Relaxed structures from a DFT study of Hf(MeCp)2Me(OMe) adsorbed on bare TiN(100)

They can include metastable forms and reference structures, such as a clean host or a free molecule. Learned potentials proposed many of the starting structures, and made any amorphous part.

A slab (C14H20HfN80OTi80), relaxed in r2SCAN+rVV10 with the first 80 atoms held:
196
Lattice="13.3585 0 0 0 13.3585 0 0 0 30" pbc="T T F"
N 0 0 5
N 6.679 0 5
Ti 4.676 0.668 5
Ti 11.355 0.668 5
N 2.672 1.336 5
N 9.351 1.336 5
Ti 0.668 2.004 5
Ti 7.347 2.004 5
N 5.343 2.672 5
N 12.023 2.672 5
Ti 3.34 3.34 5
Ti 10.019 3.34 5
N 1.336 4.008 5
N 8.015 4.008 5
Ti 6.011 4.676 5
Ti 12.691 4.676 5
N 4.008 5.343 5
N 10.687 5.343 5
Ti 2.004 6.011 5
Ti 8.683 6.011 5
N 0 6.679 5
N 6.679 6.679 5
Ti 4.676 7.347 5
Ti 11.355 7.347 5
N 2.672 8.015 5
N 9.351 8.015 5
Ti 0.668 8.683 5
Ti 7.347 8.683 5
N 5.343 9.351 5
N 12.023 9.351 5
Ti 3.34 10.019 5
Ti 10.019 10.019 5
N 1.336 10.687 5
N 8.015 10.687 5
Ti 6.011 11.355 5
Ti 12.691 11.355 5
N 4.008 12.023 5
N 10.687 12.023 5
Ti 2.004 12.691 5
Ti 8.683 12.691 5
Ti 0 0 7.112
Ti 6.679 0 7.112
N 4.676 0.668 7.112
N 11.355 0.668 7.112
Ti 2.672 1.336 7.112
Ti 9.351 1.336 7.112
N 0.668 2.004 7.112
N 7.347 2.004 7.112
Ti 5.343 2.672 7.112
Ti 12.023 2.672 7.112
N 3.34 3.34 7.112
N 10.019 3.34 7.112
Ti 1.336 4.008 7.112
Ti 8.015 4.008 7.112
N 6.011 4.676 7.112
N 12.691 4.676 7.112
Ti 4.008 5.343 7.112
Ti 10.687 5.343 7.112
N 2.004 6.011 7.112
N 8.683 6.011 7.112
Ti 0 6.679 7.112
Ti 6.679 6.679 7.112
N 4.676 7.347 7.112
N 11.355 7.347 7.112
Ti 2.672 8.015 7.112
Ti 9.351 8.015 7.112
N 0.668 8.683 7.112
N 7.347 8.683 7.112
Ti 5.343 9.351 7.112
Ti 12.023 9.351 7.112
N 3.34 10.019 7.112
N 10.019 10.019 7.112
Ti 1.336 10.687 7.112
Ti 8.015 10.687 7.112
N 6.011 11.355 7.112
N 12.691 11.355 7.112
Ti 4.008 12.023 7.112
Ti 10.687 12.023 7.112
N 2.004 12.691 7.112
N 8.683 12.691 7.112
N 6.681 -0.001 9.239
N 13.356 0.001 9.237
Ti 4.679 0.667 9.218
Ti 11.349 0.688 9.244
N 2.67 1.336 9.235
N 9.352 1.337 9.241
Ti 0.654 2.008 9.228
Ti 7.358 2.001 9.224
N 5.346 2.671 9.239
Ti 3.336 3.341 9.22
Ti 10.034 3.329 9.247
N 1.333 4.008 9.233
N 8.018 4.007 9.239
Ti 6.006 4.677 9.219
Ti 12.682 4.662 9.236
N 4.005 5.344 9.239
N 10.687 5.34 9.237
Ti 2.003 6.01 9.223
Ti 8.688 6.01 9.225
N -0.001 6.677 9.239
N 6.679 6.678 9.24
Ti 4.674 7.348 9.22
Ti 11.354 7.345 9.223
N 2.671 8.015 9.239
N 9.35 8.014 9.238
Ti 0.669 8.686 9.219
Ti 7.345 8.681 9.219
N 5.343 9.351 9.239
N 12.023 9.351 9.24
Ti 3.34 10.019 9.221
Ti 10.017 10.016 9.219
N 1.337 10.688 9.239
N 8.016 10.688 9.239
Ti 6.012 11.353 9.221
Ti 12.691 11.356 9.221
N 4.01 12.022 9.239
N 10.687 12.026 9.237
Ti 2.006 12.689 9.22
Ti 8.687 12.7 9.226
N 12.023 2.672 9.266
Ti 2.682 1.331 11.221
Ti 5.341 2.672 11.23
Ti 1.341 4.013 11.227
Ti 8.006 4.011 11.224
Ti 4.008 5.344 11.233
Ti 10.684 5.346 11.243
Ti 0.004 6.688 11.226
Ti 6.676 6.681 11.232
Ti 2.672 8.015 11.232
Ti 9.35 8.019 11.23
Ti 5.343 9.35 11.232
Ti 12.023 9.351 11.233
Ti 1.337 10.685 11.231
Ti 8.013 10.685 11.23
Ti 4.009 12.02 11.231
Ti 10.686 12.015 11.222
Ti 0.004 13.352 11.227
Ti 6.676 13.357 11.231
Ti 9.343 1.334 11.275
Ti 12.03 2.668 11.349
N 4.676 0.667 11.391
N 11.361 0.655 11.393
N 0.683 1.994 11.356
N 7.335 2.007 11.372
N 3.341 3.338 11.394
N 10.013 3.351 11.386
N 6.01 4.676 11.393
N 12.698 4.687 11.373
N 2.004 6.014 11.395
N 8.677 6.015 11.387
N 4.675 7.348 11.391
N 11.355 7.351 11.391
N 0.669 8.684 11.391
N 7.346 8.684 11.39
N 3.34 10.018 11.392
N 10.018 10.018 11.391
N 6.011 11.353 11.391
N 12.691 11.352 11.396
N 2.007 12.689 11.386
N 8.679 12.679 11.378
H 9.142 2.275 13.406
H 9.591 0.517 13.478
H 0.985 3.103 13.489
H 11.412 5.137 13.582
H 0.815 0.839 13.673
O 12.322 2.751 13.738
H 9.697 5.608 13.757
H 11.735 12.541 13.919
H 0.03 4.515 14.036
C 9.351 1.416 14.061
C 0.149 3.43 14.122
C 10.646 5.489 14.288
H 1.362 12.742 14.497
H 8.418 1.205 14.591
H 10.962 6.48 14.624
C 0.934 0.375 14.658
C 11.834 12.983 14.902
H 1.661 0.968 15.216
Hf 11.135 2.048 15.244
H 0.438 3.194 15.154
H 8.437 3.771 15.187
C 12.993 0.272 15.38
C 10.501 4.544 15.432
C 9.355 3.784 15.755
H 9.86 12.573 15.851
C 10.85 12.997 15.923
C 11.477 4.262 16.424
H 12.464 4.697 16.474
C 12.698 0.749 16.682
C 9.609 3.054 16.942
C 11.384 0.323 17.028
H 0.028 1.28 17.324
H 8.921 2.381 17.433
C 10.921 3.363 17.362
H 10.885 0.506 17.967
H 11.417 2.982 18.241

A slab (C14H20HfN80OTi80), relaxed in r2SCAN+rVV10 with the first 80 atoms held:
196
Lattice="13.3585 0 0 0 13.3585 0 0 0 30" pbc="T T F"
N 0 0 5
N 6.679 0 5
Ti 4.676 0.668 5
Ti 11.355 0.668 5
N 2.672 1.336 5
N 9.351 1.336 5
Ti 0.668 2.004 5
Ti 7.347 2.004 5
N 5.343 2.672 5
N 12.023 2.672 5
Ti 3.34 3.34 5
Ti 10.019 3.34 5
N 1.336 4.008 5
N 8.015 4.008 5
Ti 6.011 4.676 5
Ti 12.691 4.676 5
N 4.008 5.343 5
N 10.687 5.343 5
Ti 2.004 6.011 5
Ti 8.683 6.011 5
N 0 6.679 5
N 6.679 6.679 5
Ti 4.676 7.347 5
Ti 11.355 7.347 5
N 2.672 8.015 5
N 9.351 8.015 5
Ti 0.668 8.683 5
Ti 7.347 8.683 5
N 5.343 9.351 5
N 12.023 9.351 5
Ti 3.34 10.019 5
Ti 10.019 10.019 5
N 1.336 10.687 5
N 8.015 10.687 5
Ti 6.011 11.355 5
Ti 12.691 11.355 5
N 4.008 12.023 5
N 10.687 12.023 5
Ti 2.004 12.691 5
Ti 8.683 12.691 5
Ti 0 0 7.112
Ti 6.679 0 7.112
N 4.676 0.668 7.112
N 11.355 0.668 7.112
Ti 2.672 1.336 7.112
Ti 9.351 1.336 7.112
N 0.668 2.004 7.112
N 7.347 2.004 7.112
Ti 5.343 2.672 7.112
Ti 12.023 2.672 7.112
N 3.34 3.34 7.112
N 10.019 3.34 7.112
Ti 1.336 4.008 7.112
Ti 8.015 4.008 7.112
N 6.011 4.676 7.112
N 12.691 4.676 7.112
Ti 4.008 5.343 7.112
Ti 10.687 5.343 7.112
N 2.004 6.011 7.112
N 8.683 6.011 7.112
Ti 0 6.679 7.112
Ti 6.679 6.679 7.112
N 4.676 7.347 7.112
N 11.355 7.347 7.112
Ti 2.672 8.015 7.112
Ti 9.351 8.015 7.112
N 0.668 8.683 7.112
N 7.347 8.683 7.112
Ti 5.343 9.351 7.112
Ti 12.023 9.351 7.112
N 3.34 10.019 7.112
N 10.019 10.019 7.112
Ti 1.336 10.687 7.112
Ti 8.015 10.687 7.112
N 6.011 11.355 7.112
N 12.691 11.355 7.112
Ti 4.008 12.023 7.112
Ti 10.687 12.023 7.112
N 2.004 12.691 7.112
N 8.683 12.691 7.112
N 6.678 0 9.239
Ti 4.665 0.671 9.224
Ti 11.369 0.663 9.229
N 2.671 1.334 9.24
N 9.353 1.336 9.236
Ti 0.674 1.984 9.244
Ti 7.344 2.005 9.218
N 5.342 2.672 9.239
N 12.026 2.67 9.238
Ti 3.337 3.33 9.226
Ti 10.017 3.341 9.221
N 1.336 4.004 9.238
N 8.014 4.008 9.239
Ti 6.011 4.677 9.221
Ti 12.69 4.674 9.221
N 4.008 5.342 9.239
N 10.687 5.342 9.239
Ti 2.006 6.014 9.219
Ti 8.683 6.011 9.221
N 0 6.679 9.24
N 6.68 6.68 9.239
Ti 4.678 7.35 9.219
Ti 11.354 7.344 9.219
N 2.673 8.016 9.238
N 9.352 8.015 9.239
Ti 0.669 8.685 9.223
Ti 7.35 8.682 9.22
N 5.344 9.352 9.24
N 12.024 9.353 9.238
Ti 3.335 10.02 9.224
Ti 10.02 10.02 9.223
N 1.336 10.69 9.235
N 8.018 10.686 9.239
Ti 6.017 11.353 9.219
Ti 12.7 11.368 9.236
N 4.005 12.023 9.239
N 10.69 12.022 9.233
Ti 1.99 12.701 9.247
Ti 8.687 12.69 9.22
N 0 0 9.266
Ti 6.682 -0.001 11.23
Ti 9.342 1.34 11.222
Ti 5.347 2.673 11.231
Ti 12.02 2.678 11.228
Ti 1.337 4.015 11.223
Ti 8.014 4.01 11.232
Ti 4.011 5.345 11.23
Ti 10.686 5.345 11.232
Ti 0 6.679 11.232
Ti 6.68 6.68 11.232
Ti 2.674 8.01 11.229
Ti 9.351 8.015 11.232
Ti 5.348 9.349 11.231
Ti 12.019 9.342 11.225
Ti 1.34 10.682 11.242
Ti 8.015 10.686 11.233
Ti 4.018 12.019 11.223
Ti 10.682 12.017 11.227
Ti 13.353 0.002 11.349
Ti 2.68 1.339 11.275
N 4.689 0.665 11.371
N 11.341 0.677 11.361
N 0.663 2.017 11.394
N 7.347 2.005 11.391
N 10.016 3.341 11.388
N 3.345 3.351 11.377
N 6.013 4.677 11.391
N 12.691 4.678 11.397
N 2.005 6.012 11.391
N 8.683 6.012 11.392
N 4.677 7.346 11.39
N 11.355 7.346 11.391
N 0.668 8.678 11.389
N 7.348 8.682 11.391
N 3.347 10.014 11.387
N 10.02 10.017 11.395
N 12.683 11.342 11.37
N 6.013 11.354 11.393
N 2.011 12.679 11.386
N 8.683 12.692 11.394
H 2.91 0.419 13.382
H 2.448 2.174 13.483
H 0.615 10.918 13.527
H 11.06 12.918 13.512
H 11.235 1.831 13.704
H 2.278 10.295 13.734
O 13.087 13.265 13.736
C 2.698 1.268 14.05
H 0.302 3.481 13.969
H 12.02 11.5 14.032
C 11.905 12.584 14.131
C 1.335 10.502 14.246
H 3.634 1.474 14.576
H 10.673 3.248 14.588
H 0.924 9.548 14.584
C 11.118 2.257 14.707
C 0.214 3.019 14.945
H 3.607 12.19 15.038
Hf 0.933 0.594 15.236
H 10.406 1.632 15.249
H 11.633 12.81 15.17
C 12.424 2.354 15.42
C 1.547 11.444 15.384
C 2.716 12.189 15.649
H 2.195 3.427 15.884
C 1.209 2.994 15.957
C 0.624 11.737 16.421
H 12.993 11.314 16.52
C 12.735 1.853 16.711
C 2.532 12.918 16.851
C 0.69 2.284 17.053
H 3.253 0.221 17.308
C 1.24 12.624 17.335
H 12.057 1.304 17.35
H 1.202 2.089 17.983
H 0.794 13.006 18.24

A slab (C14H20HfN80OTi80), relaxed in r2SCAN+rVV10 with the first 80 atoms held:
196
Lattice="13.3585 0 0 0 13.3585 0 0 0 30" pbc="T T F"
N 0 0 5
N 6.679 0 5
Ti 4.676 0.668 5
Ti 11.355 0.668 5
N 2.672 1.336 5
N 9.351 1.336 5
Ti 0.668 2.004 5
Ti 7.347 2.004 5
N 5.343 2.672 5
N 12.023 2.672 5
Ti 3.34 3.34 5
Ti 10.019 3.34 5
N 1.336 4.008 5
N 8.015 4.008 5
Ti 6.011 4.676 5
Ti 12.691 4.676 5
N 4.008 5.343 5
N 10.687 5.343 5
Ti 2.004 6.011 5
Ti 8.683 6.011 5
N 0 6.679 5
N 6.679 6.679 5
Ti 4.676 7.347 5
Ti 11.355 7.347 5
N 2.672 8.015 5
N 9.351 8.015 5
Ti 0.668 8.683 5
Ti 7.347 8.683 5
N 5.343 9.351 5
N 12.023 9.351 5
Ti 3.34 10.019 5
Ti 10.019 10.019 5
N 1.336 10.687 5
N 8.015 10.687 5
Ti 6.011 11.355 5
Ti 12.691 11.355 5
N 4.008 12.023 5
N 10.687 12.023 5
Ti 2.004 12.691 5
Ti 8.683 12.691 5
Ti 0 0 7.112
Ti 6.679 0 7.112
N 4.676 0.668 7.112
N 11.355 0.668 7.112
Ti 2.672 1.336 7.112
Ti 9.351 1.336 7.112
N 0.668 2.004 7.112
N 7.347 2.004 7.112
Ti 5.343 2.672 7.112
Ti 12.023 2.672 7.112
N 3.34 3.34 7.112
N 10.019 3.34 7.112
Ti 1.336 4.008 7.112
Ti 8.015 4.008 7.112
N 6.011 4.676 7.112
N 12.691 4.676 7.112
Ti 4.008 5.343 7.112
Ti 10.687 5.343 7.112
N 2.004 6.011 7.112
N 8.683 6.011 7.112
Ti 0 6.679 7.112
Ti 6.679 6.679 7.112
N 4.676 7.347 7.112
N 11.355 7.347 7.112
Ti 2.672 8.015 7.112
Ti 9.351 8.015 7.112
N 0.668 8.683 7.112
N 7.347 8.683 7.112
Ti 5.343 9.351 7.112
Ti 12.023 9.351 7.112
N 3.34 10.019 7.112
N 10.019 10.019 7.112
Ti 1.336 10.687 7.112
Ti 8.015 10.687 7.112
N 6.011 11.355 7.112
N 12.691 11.355 7.112
Ti 4.008 12.023 7.112
Ti 10.687 12.023 7.112
N 2.004 12.691 7.112
N 8.683 12.691 7.112
N 0.001 0 9.242
N 6.679 0 9.24
Ti 4.676 0.667 9.222
Ti 11.367 0.663 9.229
N 2.672 1.336 9.241
N 9.353 1.335 9.239
Ti 0.666 1.995 9.225
Ti 7.344 2.005 9.22
N 5.342 2.672 9.24
N 12.023 2.672 9.239
Ti 3.34 3.341 9.222
Ti 10.017 3.339 9.22
N 1.336 4.007 9.241
N 8.014 4.007 9.239
Ti 6.011 4.675 9.223
Ti 12.691 4.676 9.221
N 4.008 5.344 9.239
N 10.687 5.343 9.24
Ti 2.006 6.014 9.22
Ti 8.683 6.01 9.222
N 0 6.679 9.24
N 6.68 6.679 9.24
Ti 4.677 7.347 9.222
Ti 11.355 7.35 9.223
N 2.671 8.017 9.241
N 9.35 8.015 9.238
Ti 0.662 8.686 9.23
Ti 7.347 8.684 9.223
N 5.344 9.351 9.24
N 12.023 9.354 9.233
Ti 3.341 10.019 9.223
Ti 10.024 10.017 9.227
N 1.336 10.687 9.239
N 8.018 10.687 9.241
Ti 6.013 11.354 9.219
Ti 12.694 11.361 9.234
N 4.005 12.023 9.241
N 10.688 12.023 9.241
Ti 1.992 12.694 9.232
Ti 8.682 12.691 9.224
Ti 6.679 0 11.234
Ti 2.674 1.338 11.234
Ti 9.345 1.339 11.228
Ti 5.344 2.672 11.234
Ti 12.022 2.678 11.23
Ti 1.337 4.007 11.232
Ti 8.014 4.008 11.233
Ti 4.008 5.343 11.233
Ti 10.685 5.343 11.233
Ti 0.001 6.675 11.231
Ti 6.679 6.679 11.234
Ti 2.675 8.014 11.233
Ti 9.347 8.012 11.229
Ti 12.02 9.349 11.242
Ti 5.345 9.351 11.234
Ti 1.338 10.685 11.234
Ti 8.013 10.687 11.234
Ti 4.011 12.023 11.231
Ti 10.689 12.016 11.235
Ti 0.004 0.005 11.285
N 4.677 0.669 11.391
N 11.341 0.673 11.37
N 0.671 2.014 11.375
N 7.346 2.004 11.389
N 3.34 3.34 11.392
N 10.018 3.34 11.391
N 6.011 4.676 11.391
N 12.691 4.676 11.391
N 2.005 6.011 11.391
N 8.682 6.011 11.391
N 4.676 7.347 11.392
N 11.353 7.343 11.387
N 0.673 8.68 11.391
N 7.347 8.682 11.392
N 3.342 10.018 11.391
N 10.015 10.019 11.385
N 6.012 11.355 11.393
N 12.691 11.351 11.376
N 2.015 12.688 11.385
N 8.683 12.691 11.393
H 12.44 0.27 13.372
H 12.586 9.138 13.505
H 0.689 12.819 13.594
H 10.819 9.064 13.816
H 10.176 0.457 13.997
C 13.264 0.063 14.067
H 9.285 11.127 14.057
H 2.222 11.224 14.054
C 11.788 9.351 14.242
H 1.231 9.765 14.227
H 0.347 1.024 14.345
O 11.795 10.685 14.607
C 1.893 10.455 14.758
H 7.883 11.733 14.945
C 10.293 0.216 15.046
H 2.782 9.886 15.045
H 11.992 8.685 15.092
C 8.915 11.384 15.053
H 8.901 10.473 15.652
Hf 12.321 12.189 15.708
C 9.765 12.436 15.685
H 11.537 1.909 15.802
H 2 13.148 15.91
C 11.022 0.98 15.998
C 1.232 11.065 15.952
C 1.388 12.402 16.394
H 0.004 9.408 16.784
C 0.344 10.432 16.854
C 10.219 12.464 17.028
C 10.96 0.303 17.229
C 0.601 12.595 17.55
C 13.302 11.371 17.833
H 9.983 11.727 17.783
H 0.519 0.151 18.116
H 11.406 0.622 18.158
H 12.629 11.183 18.656

A slab (C14H20HfN80OTi80), relaxed in rev-vdW-DF2 with the first 80 atoms held:
196
Lattice="13.3772 0 0 0 13.3772 0 0 0 30.042" pbc="T T F"
N 0 0 5.007
N 6.688 0 5.007
Ti 4.683 0.669 5.007
Ti 11.371 0.669 5.007
N 2.676 1.338 5.007
N 9.364 1.338 5.007
Ti 0.669 2.007 5.007
Ti 7.357 2.007 5.007
N 5.351 2.676 5.007
N 12.04 2.676 5.007
Ti 3.345 3.345 5.007
Ti 10.033 3.345 5.007
N 1.338 4.014 5.007
N 8.026 4.014 5.007
Ti 6.019 4.683 5.007
Ti 12.709 4.683 5.007
N 4.014 5.351 5.007
N 10.702 5.351 5.007
Ti 2.007 6.019 5.007
Ti 8.695 6.019 5.007
N 0 6.688 5.007
N 6.688 6.688 5.007
Ti 4.683 7.357 5.007
Ti 11.371 7.357 5.007
N 2.676 8.026 5.007
N 9.364 8.026 5.007
Ti 0.669 8.695 5.007
Ti 7.357 8.695 5.007
N 5.351 9.364 5.007
N 12.04 9.364 5.007
Ti 3.345 10.033 5.007
Ti 10.033 10.033 5.007
N 1.338 10.702 5.007
N 8.026 10.702 5.007
Ti 6.019 11.371 5.007
Ti 12.709 11.371 5.007
N 4.014 12.04 5.007
N 10.702 12.04 5.007
Ti 2.007 12.709 5.007
Ti 8.695 12.709 5.007
Ti 0 0 7.122
Ti 6.688 0 7.122
N 4.683 0.669 7.122
N 11.371 0.669 7.122
Ti 2.676 1.338 7.122
Ti 9.364 1.338 7.122
N 0.669 2.007 7.122
N 7.357 2.007 7.122
Ti 5.351 2.676 7.122
Ti 12.04 2.676 7.122
N 3.345 3.345 7.122
N 10.033 3.345 7.122
Ti 1.338 4.014 7.122
Ti 8.026 4.014 7.122
N 6.019 4.683 7.122
N 12.709 4.683 7.122
Ti 4.014 5.351 7.122
Ti 10.702 5.351 7.122
N 2.007 6.019 7.122
N 8.695 6.019 7.122
Ti 0 6.688 7.122
Ti 6.688 6.688 7.122
N 4.683 7.357 7.122
N 11.371 7.357 7.122
Ti 2.676 8.026 7.122
Ti 9.364 8.026 7.122
N 0.669 8.695 7.122
N 7.357 8.695 7.122
Ti 5.351 9.364 7.122
Ti 12.04 9.364 7.122
N 3.345 10.033 7.122
N 10.033 10.033 7.122
Ti 1.338 10.702 7.122
Ti 8.026 10.702 7.122
N 6.019 11.371 7.122
N 12.709 11.371 7.122
Ti 4.014 12.04 7.122
Ti 10.702 12.04 7.122
N 2.007 12.709 7.122
N 8.695 12.709 7.122
Ti 4.685 0.668 9.228
N 2.674 1.338 9.249
Ti 0.656 2.012 9.24
Ti 7.368 2.004 9.234
Ti 3.341 3.345 9.23
N 1.336 4.014 9.246
Ti 6.015 4.684 9.229
Ti 12.7 4.669 9.246
N 10.702 5.348 9.249
Ti 2.006 6.019 9.233
Ti 8.699 6.019 9.234
Ti 4.681 7.358 9.231
Ti 11.37 7.356 9.232
Ti 0.67 8.698 9.229
Ti 7.356 8.693 9.229
Ti 3.344 10.033 9.231
Ti 10.031 10.03 9.228
Ti 6.02 11.369 9.231
Ti 12.709 11.371 9.231
N 10.702 12.042 9.25
Ti 2.009 12.707 9.23
Ti 8.698 12.718 9.236
N 6.69 -0.001 9.252
N 13.375 0.001 9.251
Ti 11.365 0.688 9.253
N 9.365 1.339 9.252
N 5.353 2.675 9.254
N 12.04 2.676 9.278
Ti 10.046 3.333 9.255
N 8.029 4.013 9.252
N 4.011 5.351 9.253
N -0.001 6.686 9.252
N 6.688 6.688 9.254
N 2.675 8.026 9.253
N 9.363 8.025 9.252
N 5.351 9.364 9.253
N 12.039 9.364 9.254
N 1.338 10.703 9.253
N 8.027 10.703 9.253
N 4.015 12.039 9.253
Ti 2.684 1.334 11.237
Ti 5.349 2.676 11.246
Ti 1.343 4.018 11.242
Ti 8.018 4.017 11.239
Ti 4.014 5.351 11.249
Ti 0.003 6.696 11.241
Ti 6.685 6.691 11.247
Ti 2.676 8.027 11.248
Ti 9.362 8.03 11.245
Ti 5.35 9.364 11.248
Ti 12.04 9.364 11.248
Ti 1.339 10.701 11.248
Ti 8.024 10.7 11.246
Ti 4.014 12.037 11.247
Ti 10.701 12.032 11.237
Ti 0.003 13.372 11.241
Ti 6.685 13.375 11.246
Ti 9.355 1.335 11.286
Ti 10.698 5.355 11.253
N 4.682 0.668 11.405
N 11.377 0.657 11.406
N 0.682 1.998 11.379
N 7.346 2.009 11.388
Ti 12.047 2.673 11.354
N 3.345 3.343 11.407
N 10.028 3.355 11.4
N 6.018 4.683 11.406
N 12.714 4.694 11.388
N 2.006 6.022 11.408
N 8.69 6.023 11.403
N 4.682 7.358 11.405
N 11.37 7.361 11.404
N 0.669 8.696 11.405
N 7.356 8.696 11.404
N 3.344 10.032 11.405
N 10.032 10.033 11.405
N 6.019 11.369 11.405
N 12.708 11.369 11.411
N 2.009 12.707 11.403
N 8.691 12.698 11.392
H 9.177 2.275 13.436
H 9.653 0.509 13.498
H 0.994 3.14 13.538
H 11.359 5.104 13.619
H 0.914 0.805 13.799
O 12.344 2.773 13.815
H 9.688 5.707 13.887
H 11.859 12.583 13.95
H 0.018 4.571 14.038
C 9.382 1.403 14.089
C 0.151 3.483 14.168
C 10.654 5.504 14.374
H 8.436 1.171 14.603
H 11.068 6.466 14.714
C 0.999 0.431 14.833
H 1.497 12.826 14.78
C 11.911 13.014 14.951
H 0.449 3.292 15.215
H 8.424 3.762 15.203
Hf 11.151 2.046 15.309
H 1.662 1.113 15.385
C 13.04 0.3 15.49
C 10.489 4.544 15.51
C 9.337 3.769 15.794
H 9.898 12.54 15.813
C 10.881 12.989 15.933
C 11.446 4.252 16.523
H 12.437 4.694 16.605
C 12.679 0.748 16.792
C 9.565 3.024 16.984
C 11.357 0.287 17.077
C 10.869 3.335 17.441
H 13.335 1.281 17.478
H 8.861 2.34 17.453
H 10.812 0.441 18.004
H 11.346 2.947 18.337

A slab (C14H20HfN80OTi80), relaxed in vdW-DF2 with the first 80 atoms held:
196
Lattice="13.6898 0 0 0 13.6898 0 0 0 30.744" pbc="T T F"
N 0 0 5.124
N 6.845 0 5.124
Ti 4.792 0.685 5.124
Ti 11.637 0.685 5.124
N 2.738 1.369 5.124
N 9.583 1.369 5.124
Ti 0.685 2.054 5.124
Ti 7.529 2.054 5.124
N 5.476 2.738 5.124
N 12.321 2.738 5.124
Ti 3.423 3.423 5.124
Ti 10.268 3.423 5.124
N 1.369 4.107 5.124
N 8.214 4.107 5.124
Ti 6.16 4.792 5.124
Ti 13.006 4.792 5.124
N 4.107 5.476 5.124
N 10.952 5.476 5.124
Ti 2.054 6.16 5.124
Ti 8.898 6.16 5.124
N 0 6.845 5.124
N 6.845 6.845 5.124
Ti 4.792 7.529 5.124
Ti 11.637 7.529 5.124
N 2.738 8.214 5.124
N 9.583 8.214 5.124
Ti 0.685 8.898 5.124
Ti 7.529 8.898 5.124
N 5.476 9.583 5.124
N 12.321 9.583 5.124
Ti 3.423 10.268 5.124
Ti 10.268 10.268 5.124
N 1.369 10.952 5.124
N 8.214 10.952 5.124
Ti 6.16 11.637 5.124
Ti 13.006 11.637 5.124
N 4.107 12.321 5.124
N 10.952 12.321 5.124
Ti 2.054 13.006 5.124
Ti 8.898 13.006 5.124
Ti 0 0 7.288
Ti 6.845 0 7.288
N 4.792 0.685 7.288
N 11.637 0.685 7.288
Ti 2.738 1.369 7.288
Ti 9.583 1.369 7.288
N 0.685 2.054 7.288
N 7.529 2.054 7.288
Ti 5.476 2.738 7.288
Ti 12.321 2.738 7.288
N 3.423 3.423 7.288
N 10.268 3.423 7.288
Ti 1.369 4.107 7.288
Ti 8.214 4.107 7.288
N 6.16 4.792 7.288
N 13.006 4.792 7.288
Ti 4.107 5.476 7.288
Ti 10.952 5.476 7.288
N 2.054 6.16 7.288
N 8.898 6.16 7.288
Ti 0 6.845 7.288
Ti 6.845 6.845 7.288
N 4.792 7.529 7.288
N 11.637 7.529 7.288
Ti 2.738 8.214 7.288
Ti 9.583 8.214 7.288
N 0.685 8.898 7.288
N 7.529 8.898 7.288
Ti 5.476 9.583 7.288
Ti 12.321 9.583 7.288
N 3.423 10.268 7.288
N 10.268 10.268 7.288
Ti 1.369 10.952 7.288
Ti 8.214 10.952 7.288
N 6.16 11.637 7.288
N 13.006 11.637 7.288
Ti 4.107 12.321 7.288
Ti 10.952 12.321 7.288
N 2.054 13.006 7.288
N 8.898 13.006 7.288
Ti 4.794 0.684 9.449
Ti 3.42 3.423 9.45
Ti 6.157 4.793 9.449
Ti 0.685 8.901 9.45
Ti 7.528 8.896 9.449
Ti 10.265 10.264 9.448
Ti 2.057 13.004 9.45
N 6.845 -0.001 9.482
N 13.688 0 9.479
Ti 11.628 0.697 9.467
N 2.738 1.369 9.48
N 9.583 1.369 9.477
Ti 0.678 2.056 9.458
Ti 7.54 2.05 9.456
N 5.478 2.738 9.483
N 12.321 2.738 9.491
Ti 10.274 3.411 9.468
N 1.368 4.108 9.474
N 8.215 4.107 9.48
Ti 13.002 4.784 9.462
N 4.106 5.476 9.482
N 10.952 5.474 9.48
Ti 2.054 6.16 9.452
Ti 8.9 6.161 9.452
N 0 6.844 9.482
N 6.845 6.844 9.483
Ti 4.791 7.53 9.451
Ti 11.637 7.531 9.451
N 2.738 8.214 9.483
N 9.582 8.213 9.482
N 5.476 9.583 9.482
N 12.321 9.583 9.483
Ti 3.423 10.267 9.451
N 1.37 10.952 9.482
N 8.214 10.953 9.483
Ti 6.161 11.635 9.451
Ti 13.006 11.636 9.451
N 4.109 12.32 9.482
N 10.952 12.321 9.479
Ti 8.901 13.015 9.457
Ti 2.744 1.367 11.514
Ti 5.476 2.737 11.52
Ti 1.373 4.11 11.512
Ti 8.207 4.112 11.512
Ti 4.108 5.476 11.521
Ti 10.95 5.477 11.519
Ti 0.001 6.85 11.517
Ti 6.843 6.847 11.521
Ti 2.738 8.214 11.522
Ti 9.582 8.215 11.52
Ti 5.476 9.583 11.521
Ti 12.321 9.582 11.522
Ti 1.369 10.951 11.521
Ti 8.213 10.951 11.52
Ti 4.107 12.319 11.521
Ti 10.952 12.314 11.511
Ti 0.003 13.686 11.512
Ti 6.841 13.688 11.52
Ti 9.575 1.368 11.552
N 0.691 2.049 11.649
N 7.522 2.056 11.65
Ti 12.327 2.736 11.563
N 4.791 0.684 11.661
N 11.644 0.677 11.654
N 3.423 3.421 11.662
N 10.266 3.431 11.65
N 6.16 4.792 11.662
N 13.008 4.796 11.654
N 2.053 6.161 11.663
N 8.897 6.161 11.663
N 4.792 7.53 11.661
N 11.636 7.53 11.663
N 0.685 8.898 11.661
N 7.529 8.899 11.66
N 3.422 10.267 11.661
N 10.267 10.267 11.66
N 6.16 11.636 11.661
N 13.005 11.636 11.666
N 2.054 13.005 11.661
N 8.896 12.997 11.652
H 10.079 0.725 13.894
H 9.457 2.411 13.994
H 0.985 3.306 14.061
H 0.866 0.721 14.346
H 11.454 5.328 14.406
H 13.679 4.716 14.512
H 12.117 12.881 14.523
C 9.726 1.517 14.566
O 12.725 2.859 14.623
H 9.7 5.513 14.551
C 0.215 3.672 14.75
H 8.816 1.148 15.051
C 10.64 5.546 15.107
C 0.986 0.391 15.382
H 1.532 13.133 15.363
H 10.783 6.573 15.454
C 12.195 13.278 15.526
H 0.627 3.621 15.763
H 1.611 1.125 15.896
Hf 11.45 2.07 15.969
C 13.344 0.221 16.069
H 8.597 3.661 16.118
C 10.623 4.574 16.262
H 10.197 12.797 16.415
C 11.179 13.23 16.53
C 9.542 3.728 16.635
C 11.672 4.351 17.205
H 12.632 4.846 17.207
C 13.014 0.623 17.398
C 11.687 0.167 17.692
C 9.909 2.996 17.802
H 13.685 1.113 18.089
C 11.23 3.39 18.158
H 9.288 2.288 18.329
H 11.169 0.286 18.631
H 11.793 3.036 19.008
